Relaxed structures from a DFT study of Ni(CH3N(CH3)CHCH(CH3)O)(dmap) adsorbed on Si-terminated NiSi2(111)

They can include metastable forms and reference structures, such as a clean host or a free molecule. Learned potentials proposed many of the starting structures, and made any amorphous part.

A slab (C10H23N2Ni49O2Si96, net moment 0.4 μB), relaxed in rev-vdW-DF2 with the first 72 atoms held:
182
Lattice="13.3188 0 0 -6.6594 11.5344 0 0 0 30" pbc="T T F"
Si 2.22 0 6
Si 8.879 0 6
Si -1.11 1.922 6
Si 5.549 1.922 6
Si 2.22 3.845 6
Si 8.879 3.845 6
Si -1.11 5.767 6
Si 5.55 5.767 6
Si -4.44 7.69 6
Si 2.22 7.69 6
Si -1.11 9.612 6
Si 5.55 9.612 6
Ni 4.44 0 6.785
Ni 11.099 0 6.785
Ni 1.11 1.922 6.785
Ni 7.769 1.922 6.785
Ni -2.22 3.845 6.785
Ni 4.44 3.845 6.785
Ni 1.11 5.767 6.785
Ni 7.769 5.767 6.785
Ni -2.22 7.69 6.785
Ni 4.44 7.69 6.785
Ni -5.549 9.612 6.785
Ni 1.11 9.612 6.785
Si 0 0 7.57
Si 6.659 0 7.57
Si 3.33 1.922 7.57
Si 9.989 1.922 7.57
Si 0 3.845 7.57
Si 6.659 3.845 7.57
Si -3.33 5.767 7.57
Si 3.33 5.767 7.57
Si 0 7.69 7.57
Si 6.659 7.69 7.57
Si -3.33 9.612 7.57
Si 3.33 9.612 7.57
Si 4.44 0 9.139
Si 11.099 0 9.139
Si 1.11 1.922 9.139
Si 7.769 1.922 9.139
Si -2.22 3.845 9.139
Si 4.44 3.845 9.139
Si 1.11 5.767 9.139
Si 7.769 5.767 9.139
Si -2.22 7.69 9.139
Si 4.44 7.69 9.139
Si -5.549 9.612 9.139
Si 1.11 9.612 9.139
Ni 0 0 9.924
Ni 6.659 0 9.924
Ni 3.33 1.922 9.924
Ni 9.989 1.922 9.924
Ni 0 3.845 9.924
Ni 6.659 3.845 9.924
Ni -3.33 5.767 9.924
Ni 3.33 5.767 9.924
Ni 0 7.69 9.924
Ni 6.659 7.69 9.924
Ni -3.33 9.612 9.924
Ni 3.33 9.612 9.924
Si 2.22 0 10.709
Si 8.879 0 10.709
Si -1.11 1.922 10.709
Si 5.549 1.922 10.709
Si 2.22 3.845 10.709
Si 8.879 3.845 10.709
Si -1.11 5.767 10.709
Si 5.55 5.767 10.709
Si -4.44 7.69 10.709
Si 2.22 7.69 10.709
Si -1.11 9.612 10.709
Si 5.55 9.612 10.709
Si 0.004 0.014 12.277
Si 6.665 0.014 12.274
Si 3.328 1.93 12.273
Si 9.996 1.934 12.285
Si 0.01 3.859 12.277
Si 6.663 3.858 12.28
Si -3.324 5.781 12.284
Si 3.343 5.777 12.28
Si 0.018 7.708 12.278
Si 6.663 7.704 12.286
Si -3.327 9.617 12.284
Si 3.335 9.625 12.277
Ni 8.88 3.859 13.048
Ni -1.094 5.786 13.044
Ni 2.22 0.005 13.066
Ni 8.881 0.008 13.064
Ni -1.102 1.937 13.06
Ni 5.541 1.932 13.054
Ni 2.227 3.851 13.066
Ni 5.561 5.778 13.075
Ni -4.441 7.694 13.075
Ni 2.24 7.696 13.072
Ni -1.099 9.627 13.059
Ni 5.548 9.633 13.063
Si 4.438 0.006 13.848
Si 7.767 1.933 13.823
Si -2.219 3.865 13.831
Si -2.215 7.696 13.831
Si 11.097 0.018 13.861
Si 1.11 1.926 13.858
Si 4.44 3.854 13.855
Si 1.114 5.774 13.853
Si 7.778 5.771 13.896
Si 4.458 7.7 13.874
Si 1.12 9.614 13.857
Si 7.763 9.612 13.864
Si 5.538 1.922 15.43
Si 2.218 3.855 15.447
Si -1.088 5.788 15.436
Si -1.096 9.633 15.436
Si -4.452 11.53 15.445
Si 8.878 0 15.466
Si -1.089 1.945 15.454
Si 8.88 3.846 15.452
Si 5.564 5.766 15.466
Si -4.425 7.682 15.484
Si 2.25 7.7 15.457
Si 5.538 9.647 15.457
Ni 7.754 1.925 16.095
Ni -2.205 3.88 16.108
Ni -2.207 7.707 16.112
Ni 4.432 0.009 16.157
Ni 11.091 0.041 16.162
Ni 1.123 1.931 16.171
Ni 4.438 3.852 16.166
Ni 1.12 5.777 16.164
Ni 7.797 5.761 16.209
Ni 4.481 7.703 16.184
Ni 1.123 9.603 16.166
Ni 7.755 9.603 16.169
Si 6.669 0.015 16.893
Si 13.307 0.012 16.91
Si 3.337 1.932 16.888
Si 9.997 2.005 16.927
Si 6.626 3.828 16.935
Si -0.027 3.861 16.917
Si 3.33 5.775 16.895
Si -0.01 7.694 16.886
Si -3.322 9.621 16.878
Si 3.348 9.639 16.933
Si -3.291 5.742 16.99
Si 6.7 7.665 16.978
Ni 7.855 4.712 18.53
H -4.021 7.868 18.503
O 9.878 2.219 18.587
O -3.208 5.952 18.668
H 8.815 0.443 18.838
H 5.343 5.958 19.05
N 6.792 7.501 19.021
H 7.057 1.79 19.168
C -4.022 7.027 19.228
H 4.675 7.618 19.182
H 7.891 9.308 19.299
H 6.121 9.491 19.311
C 9.149 1.323 19.43
C 7.872 6.521 19.423
C 5.492 6.953 19.49
C 6.955 8.848 19.634
C 7.84 1.97 19.92
H 10.91 0.247 20.022
H 5.701 3.426 20.184
N 7.82 3.439 20.194
H -2.281 7.826 20.222
C 10.089 0.795 20.509
H 7.679 6.341 20.502
C -3.298 7.497 20.482
H 9.877 3.738 20.576
H 5.517 6.874 20.589
H 6.946 8.749 20.732
H 7.54 1.443 20.849
C 6.522 3.702 20.86
H -3.83 8.337 20.951
H 10.528 1.601 21.11
C 8.921 3.811 21.109
H 6.441 4.765 21.109
H 9.556 0.1 21.177
H -3.218 6.678 21.212
H 8.778 4.844 21.445
H 6.44 3.111 21.793
H 8.926 3.151 21.997

A slab (C10H23N2Ni49O2Si96, net moment 0.7 μB), relaxed in rev-vdW-DF2 with the first 72 atoms held:
182
Lattice="13.3188 0 0 -6.6594 11.5344 0 0 0 30" pbc="T T F"
Si 2.22 0 6
Si 8.879 0 6
Si -1.11 1.922 6
Si 5.549 1.922 6
Si 2.22 3.845 6
Si 8.879 3.845 6
Si -1.11 5.767 6
Si 5.55 5.767 6
Si -4.44 7.69 6
Si 2.22 7.69 6
Si -1.11 9.612 6
Si 5.55 9.612 6
Ni 4.44 0 6.785
Ni 11.099 0 6.785
Ni 1.11 1.922 6.785
Ni 7.769 1.922 6.785
Ni -2.22 3.845 6.785
Ni 4.44 3.845 6.785
Ni 1.11 5.767 6.785
Ni 7.769 5.767 6.785
Ni -2.22 7.69 6.785
Ni 4.44 7.69 6.785
Ni -5.549 9.612 6.785
Ni 1.11 9.612 6.785
Si 0 0 7.57
Si 6.659 0 7.57
Si 3.33 1.922 7.57
Si 9.989 1.922 7.57
Si 0 3.845 7.57
Si 6.659 3.845 7.57
Si -3.33 5.767 7.57
Si 3.33 5.767 7.57
Si 0 7.69 7.57
Si 6.659 7.69 7.57
Si -3.33 9.612 7.57
Si 3.33 9.612 7.57
Si 4.44 0 9.139
Si 11.099 0 9.139
Si 1.11 1.922 9.139
Si 7.769 1.922 9.139
Si -2.22 3.845 9.139
Si 4.44 3.845 9.139
Si 1.11 5.767 9.139
Si 7.769 5.767 9.139
Si -2.22 7.69 9.139
Si 4.44 7.69 9.139
Si -5.549 9.612 9.139
Si 1.11 9.612 9.139
Ni 0 0 9.924
Ni 6.659 0 9.924
Ni 3.33 1.922 9.924
Ni 9.989 1.922 9.924
Ni 0 3.845 9.924
Ni 6.659 3.845 9.924
Ni -3.33 5.767 9.924
Ni 3.33 5.767 9.924
Ni 0 7.69 9.924
Ni 6.659 7.69 9.924
Ni -3.33 9.612 9.924
Ni 3.33 9.612 9.924
Si 2.22 0 10.709
Si 8.879 0 10.709
Si -1.11 1.922 10.709
Si 5.549 1.922 10.709
Si 2.22 3.845 10.709
Si 8.879 3.845 10.709
Si -1.11 5.767 10.709
Si 5.55 5.767 10.709
Si -4.44 7.69 10.709
Si 2.22 7.69 10.709
Si -1.11 9.612 10.709
Si 5.55 9.612 10.709
Si 0.004 0.011 12.279
Si 6.666 0.012 12.277
Si 3.338 1.931 12.277
Si 9.99 1.926 12.292
Si 0.006 3.854 12.285
Si 6.667 3.855 12.278
Si -3.328 5.778 12.281
Si 3.342 5.779 12.281
Si 0.011 7.708 12.279
Si 6.664 7.699 12.273
Si -3.324 9.624 12.277
Si 3.334 9.621 12.279
Ni -1.104 5.786 13.031
Ni 2.224 0.009 13.066
Ni -1.104 1.927 13.063
Ni 5.557 1.932 13.067
Ni 2.233 3.851 13.054
Ni 8.88 3.853 13.063
Ni 5.564 5.778 13.075
Ni -4.442 7.703 13.059
Ni 2.231 7.698 13.061
Ni -1.106 9.63 13.057
Ni 5.555 9.618 13.061
Ni 2.214 11.528 13.081
Si 11.097 0.004 13.849
Si -2.211 3.854 13.843
Si 1.107 5.77 13.836
Si -2.214 7.697 13.829
Si 4.444 0.005 13.858
Si 1.109 1.933 13.854
Si 7.778 1.927 13.859
Si 4.443 3.849 13.853
Si 7.784 5.771 13.873
Si 4.441 7.696 13.859
Si -5.551 9.616 13.854
Si 1.104 9.6 13.887
Si 2.214 0.01 15.446
Si 5.561 1.924 15.448
Si 2.229 3.847 15.449
Si -1.118 5.781 15.429
Si -4.444 7.704 15.44
Si -1.117 9.634 15.449
Si 5.545 9.621 15.442
Si -1.107 1.924 15.478
Si 8.889 3.86 15.467
Si 5.569 5.776 15.455
Si 2.233 7.68 15.455
Si 2.197 11.501 15.485
Ni 11.088 0 16.139
Ni -2.203 3.858 16.118
Ni 1.104 5.754 16.119
Ni -2.23 7.709 16.114
Ni 4.438 0.02 16.171
Ni 1.108 1.932 16.154
Ni 7.782 1.918 16.156
Ni 4.454 3.851 16.16
Ni 7.798 5.782 16.195
Ni 4.452 7.695 16.171
Ni 1.079 9.555 16.211
Ni 7.757 9.626 16.165
Si 13.3 0.021 16.919
Si 3.315 1.937 16.893
Si 6.672 3.842 16.883
Si 3.32 5.765 16.889
Si 6.671 7.694 16.896
Si -3.338 9.617 16.87
Si 3.325 9.621 16.915
Si 0.009 11.526 16.934
Si 10.017 1.952 16.951
Si -0.019 3.856 16.98
Si -3.269 5.795 16.977
Si -0.052 7.599 16.966
Ni -2.017 4.792 18.509
O 10.149 1.965 18.625
O -0.011 3.785 18.699
H 1.348 5.351 18.803
H 8.12 1.78 19.023
N -0.214 7.388 18.991
H 8.296 4.023 19.053
H -2.229 8.012 19.115
H -1.032 9.349 19.083
H 1.914 7.224 19.173
H 1.26 8.871 19.33
C 0.505 4.97 19.405
C -0.629 5.99 19.434
C 9.058 2.078 19.539
C -1.247 8.342 19.471
C 1.087 7.817 19.585
H 8.793 6.128 19.796
C 8.81 3.546 19.905
N 9.97 4.421 20.221
H 9.226 0.064 20.257
H -0.985 6.142 20.471
H 1.813 3.722 20.58
C 9.408 5.73 20.616
H -1.228 8.361 20.574
C 9.267 1.081 20.674
C 1.042 4.489 20.742
H 1.042 7.693 20.679
H 8.102 3.567 20.762
H -3.098 6.435 20.826
H 11.328 3.003 21.002
H 10.239 1.198 21.168
C 10.755 3.874 21.341
H 1.494 5.327 21.294
H 8.469 1.179 21.426
H 0.247 4.051 21.361
H 8.777 5.628 21.521
H -1.866 4.641 21.699
H 10.098 3.584 22.184

A slab (C10H23N2Ni49O2Si96, net moment 0.9 μB), relaxed in rev-vdW-DF2 with the first 72 atoms held:
182
Lattice="13.3188 0 0 -6.6594 11.5344 0 0 0 30" pbc="T T F"
Si 2.22 0 6
Si 8.879 0 6
Si -1.11 1.922 6
Si 5.549 1.922 6
Si 2.22 3.845 6
Si 8.879 3.845 6
Si -1.11 5.767 6
Si 5.55 5.767 6
Si -4.44 7.69 6
Si 2.22 7.69 6
Si -1.11 9.612 6
Si 5.55 9.612 6
Ni 4.44 0 6.785
Ni 11.099 0 6.785
Ni 1.11 1.922 6.785
Ni 7.769 1.922 6.785
Ni -2.22 3.845 6.785
Ni 4.44 3.845 6.785
Ni 1.11 5.767 6.785
Ni 7.769 5.767 6.785
Ni -2.22 7.69 6.785
Ni 4.44 7.69 6.785
Ni -5.549 9.612 6.785
Ni 1.11 9.612 6.785
Si 0 0 7.57
Si 6.659 0 7.57
Si 3.33 1.922 7.57
Si 9.989 1.922 7.57
Si 0 3.845 7.57
Si 6.659 3.845 7.57
Si -3.33 5.767 7.57
Si 3.33 5.767 7.57
Si 0 7.69 7.57
Si 6.659 7.69 7.57
Si -3.33 9.612 7.57
Si 3.33 9.612 7.57
Si 4.44 0 9.139
Si 11.099 0 9.139
Si 1.11 1.922 9.139
Si 7.769 1.922 9.139
Si -2.22 3.845 9.139
Si 4.44 3.845 9.139
Si 1.11 5.767 9.139
Si 7.769 5.767 9.139
Si -2.22 7.69 9.139
Si 4.44 7.69 9.139
Si -5.549 9.612 9.139
Si 1.11 9.612 9.139
Ni 0 0 9.924
Ni 6.659 0 9.924
Ni 3.33 1.922 9.924
Ni 9.989 1.922 9.924
Ni 0 3.845 9.924
Ni 6.659 3.845 9.924
Ni -3.33 5.767 9.924
Ni 3.33 5.767 9.924
Ni 0 7.69 9.924
Ni 6.659 7.69 9.924
Ni -3.33 9.612 9.924
Ni 3.33 9.612 9.924
Si 2.22 0 10.709
Si 8.879 0 10.709
Si -1.11 1.922 10.709
Si 5.549 1.922 10.709
Si 2.22 3.845 10.709
Si 8.879 3.845 10.709
Si -1.11 5.767 10.709
Si 5.55 5.767 10.709
Si -4.44 7.69 10.709
Si 2.22 7.69 10.709
Si -1.11 9.612 10.709
Si 5.55 9.612 10.709
Si 6.661 0.006 12.278
Si 3.335 1.933 12.275
Si 9.993 1.929 12.283
Si 0.012 3.86 12.279
Si 6.662 3.856 12.279
Si -3.332 5.791 12.292
Si 3.342 5.783 12.276
Si 0.008 7.701 12.279
Si 6.665 7.702 12.28
Si -3.321 9.623 12.278
Si 3.332 9.614 12.281
Si -6.646 11.529 12.274
Ni -1.09 1.917 13.02
Ni 2.232 0.004 13.061
Ni 8.878 0.003 13.058
Ni 5.547 1.928 13.063
Ni 2.234 3.863 13.055
Ni 8.875 3.857 13.059
Ni -1.104 5.784 13.059
Ni 5.559 5.778 13.074
Ni -4.443 7.721 13.083
Ni 2.225 7.688 13.081
Ni -1.105 9.616 13.073
Ni 5.551 9.615 13.065
Si 11.101 0.009 13.838
Si 1.119 1.928 13.822
Si 7.77 1.925 13.839
Si -2.213 3.837 13.788
Si 4.441 0 13.861
Si 4.444 3.855 13.857
Si 1.108 5.765 13.872
Si 7.779 5.782 13.87
Si -2.221 7.692 13.865
Si 4.446 7.695 13.867
Si -5.561 9.638 13.9
Si 1.113 9.614 13.861
Si -1.078 1.909 15.402
Si 5.548 1.937 15.439
Si 2.235 3.866 15.438
Si 2.243 0.012 15.453
Si 8.873 0.004 15.455
Si 8.873 3.852 15.465
Si -1.105 5.758 15.452
Si 5.578 5.787 15.461
Si 2.215 7.686 15.464
Si -4.47 7.77 15.482
Si -1.116 9.607 15.459
Si 5.532 9.614 15.46
Ni 11.114 3.787 16.037
Ni 11.092 0.02 16.127
Ni 1.138 1.945 16.108
Ni 7.758 1.938 16.132
Ni 4.455 -0.001 16.173
Ni 4.46 3.87 16.168
Ni 1.095 5.753 16.195
Ni 7.804 5.805 16.179
Ni -2.244 7.688 16.168
Ni 4.439 7.687 16.18
Ni 1.108 9.609 16.172
Ni -5.595 9.701 16.232
Si 6.676 0.02 16.892
Si 3.345 1.943 16.865
Si 9.99 1.942 16.94
Si 6.69 3.866 16.922
Si -3.271 5.7 16.885
Si 3.319 5.77 16.898
Si -0.018 7.689 16.902
Si 6.67 7.715 16.942
Si 3.336 9.639 16.907
Si -0.056 0.136 16.973
Si -0.033 3.781 16.961
Si -3.345 9.621 16.951
O -2.902 5.209 18.489
O 9.836 1.993 18.634
Ni -1.556 3.461 18.585
H 10.592 0.092 18.924
N -0.186 0.518 18.982
H 1.922 0.267 19.111
H 1.351 1.964 19.072
H 5.298 10.271 19.207
H -3.032 7.136 19.267
C 10.671 1.079 19.41
C 12.112 1.589 19.379
H -0.83 6.518 19.425
H 7.051 10.063 19.422
C 1.146 0.962 19.464
H 0.909 5.143 19.484
C -2.896 6.097 19.629
C 6.202 10.731 19.627
H 8.313 6.026 20.036
C -1.475 6.045 20.185
H -0.885 1.855 20.404
N -0.94 4.681 20.414
C 0.535 4.749 20.439
C 9.251 5.736 20.532
H 1.138 0.977 20.568
H 0.943 3.74 20.59
H 8.992 0.675 20.707
H 9.201 4.652 20.707
H 6.085 10.873 20.713
C 10.04 0.999 20.791
H -1.399 6.65 21.112
H 10.057 1.981 21.286
H 0.887 5.4 21.264
H 10.581 0.28 21.424
H 9.315 6.261 21.497
H 10.837 4.06 21.736
C -1.394 4.163 21.715
H -0.943 3.179 21.901
H -1.085 4.844 22.534

A slab (C10H23N2Ni49O2Si96), relaxed in rev-vdW-DF2 with the first 72 atoms held:
182
Lattice="13.3188 0 0 -6.6594 11.5344 0 0 0 30" pbc="T T F"
Si 2.22 0 6
Si 8.879 0 6
Si -1.11 1.922 6
Si 5.549 1.922 6
Si 2.22 3.845 6
Si 8.879 3.845 6
Si -1.11 5.767 6
Si 5.55 5.767 6
Si -4.44 7.69 6
Si 2.22 7.69 6
Si -1.11 9.612 6
Si 5.55 9.612 6
Ni 4.44 0 6.785
Ni 11.099 0 6.785
Ni 1.11 1.922 6.785
Ni 7.769 1.922 6.785
Ni -2.22 3.845 6.785
Ni 4.44 3.845 6.785
Ni 1.11 5.767 6.785
Ni 7.769 5.767 6.785
Ni -2.22 7.69 6.785
Ni 4.44 7.69 6.785
Ni -5.549 9.612 6.785
Ni 1.11 9.612 6.785
Si 0 0 7.57
Si 6.659 0 7.57
Si 3.33 1.922 7.57
Si 9.989 1.922 7.57
Si 0 3.845 7.57
Si 6.659 3.845 7.57
Si -3.33 5.767 7.57
Si 3.33 5.767 7.57
Si 0 7.69 7.57
Si 6.659 7.69 7.57
Si -3.33 9.612 7.57
Si 3.33 9.612 7.57
Si 4.44 0 9.139
Si 11.099 0 9.139
Si 1.11 1.922 9.139
Si 7.769 1.922 9.139
Si -2.22 3.845 9.139
Si 4.44 3.845 9.139
Si 1.11 5.767 9.139
Si 7.769 5.767 9.139
Si -2.22 7.69 9.139
Si 4.44 7.69 9.139
Si -5.549 9.612 9.139
Si 1.11 9.612 9.139
Ni 0 0 9.924
Ni 6.659 0 9.924
Ni 3.33 1.922 9.924
Ni 9.989 1.922 9.924
Ni 0 3.845 9.924
Ni 6.659 3.845 9.924
Ni -3.33 5.767 9.924
Ni 3.33 5.767 9.924
Ni 0 7.69 9.924
Ni 6.659 7.69 9.924
Ni -3.33 9.612 9.924
Ni 3.33 9.612 9.924
Si 2.22 0 10.709
Si 8.879 0 10.709
Si -1.11 1.922 10.709
Si 5.549 1.922 10.709
Si 2.22 3.845 10.709
Si 8.879 3.845 10.709
Si -1.11 5.767 10.709
Si 5.55 5.767 10.709
Si -4.44 7.69 10.709
Si 2.22 7.69 10.709
Si -1.11 9.612 10.709
Si 5.55 9.612 10.709
Si 0.011 0.017 12.282
Si 6.66 0.021 12.289
Si 3.343 1.927 12.278
Si 9.99 1.926 12.283
Si 6.682 3.846 12.277
Si -0.003 3.854 12.283
Si -3.327 5.779 12.271
Si 3.341 5.778 12.282
Si 0 7.714 12.284
Si 6.675 7.71 12.28
Si -3.324 9.624 12.281
Si 3.337 9.642 12.279
Ni 2.229 3.842 13.027
Ni 5.577 5.767 13.023
Ni 2.23 7.722 13.041
Ni 2.235 0.009 13.063
Ni 8.876 0.008 13.082
Ni 5.548 1.944 13.082
Ni 12.202 1.927 13.065
Ni 8.901 3.852 13.076
Ni -1.121 5.784 13.055
Ni -4.429 7.694 13.072
Ni -1.112 9.634 13.081
Ni 5.558 9.637 13.059
Si 1.113 1.93 13.826
Si 1.118 5.778 13.783
Si 4.458 7.691 13.774
Si 4.439 0.024 13.893
Si 11.091 0.003 13.882
Si 7.767 1.931 13.873
Si -2.208 3.851 13.876
Si 4.436 3.871 13.861
Si 7.778 5.765 13.858
Si -2.216 7.702 13.872
Si -5.541 9.624 13.855
Si 1.107 9.617 13.876
Si 2.218 3.841 15.424
Si -1.104 5.79 15.432
Si 5.603 5.769 15.405
Si 2.248 7.729 15.432
Si 2.219 0.014 15.469
Si 8.86 0.013 15.493
Si 12.177 1.891 15.456
Si 5.548 1.974 15.491
Si 8.913 3.852 15.463
Si -4.421 7.703 15.459
Si -1.112 9.648 15.476
Si 5.557 9.633 15.461
Ni 1.142 5.81 16.035
Ni 4.497 7.673 16.018
Ni 1.077 1.92 16.099
Ni 4.425 0.064 16.204
Ni 7.773 1.959 16.18
Ni -2.175 3.852 16.195
Ni 4.424 3.924 16.158
Ni 7.81 5.764 16.169
Ni -2.203 7.713 16.191
Ni -5.537 9.62 16.161
Ni 1.108 9.611 16.194
Ni 4.398 11.497 16.198
Si -0.002 0.017 16.913
Si 6.65 0.03 16.915
Si 10.005 1.932 16.925
Si 0.066 3.9 16.899
Si 6.626 3.88 16.921
Si -3.3 5.773 16.914
Si 0.039 7.653 16.937
Si 6.657 7.683 16.868
Si -3.33 9.652 16.919
Si 3.285 2.044 16.987
Si 3.308 5.892 16.987
Si 3.341 9.484 17.001
Ni 1.354 5.022 18.298
O 3.13 2.369 18.631
O 3.015 6.432 18.581
H 4.86 9.026 18.798
C 3.76 8.956 18.889
H 1.855 0.779 19.045
H 0.246 2.316 19.216
H 1.723 10.98 19.163
H 10.839 0.232 19.338
C 2.286 1.671 19.548
H 5.506 6.848 19.543
C 3.45 7.512 19.457
H 1.331 9.372 19.814
C 1.046 2.51 19.946
H -0.942 4.203 19.927
N 1.17 3.997 20.039
N 3.374 9.875 19.951
C 1.973 10.253 19.968
H 2.597 7.65 20.14
C 4.257 11.012 20.148
C 4.672 7.035 20.237
H 5.303 10.67 20.194
H 3.911 0.491 20.315
H 3.224 4.101 20.508
C -0.116 4.507 20.584
H -0.086 5.604 20.63
C 3.14 1.17 20.708
H 4.463 6.106 20.783
H 0.698 2.136 20.931
H 1.723 10.713 20.936
C 2.263 4.375 20.959
H 4.977 7.807 20.959
H 2.235 5.46 21.118
H 4.003 11.504 21.101
H 3.645 1.99 21.235
H 2.523 0.612 21.429
H -0.29 4.104 21.601
H 2.143 3.867 21.935
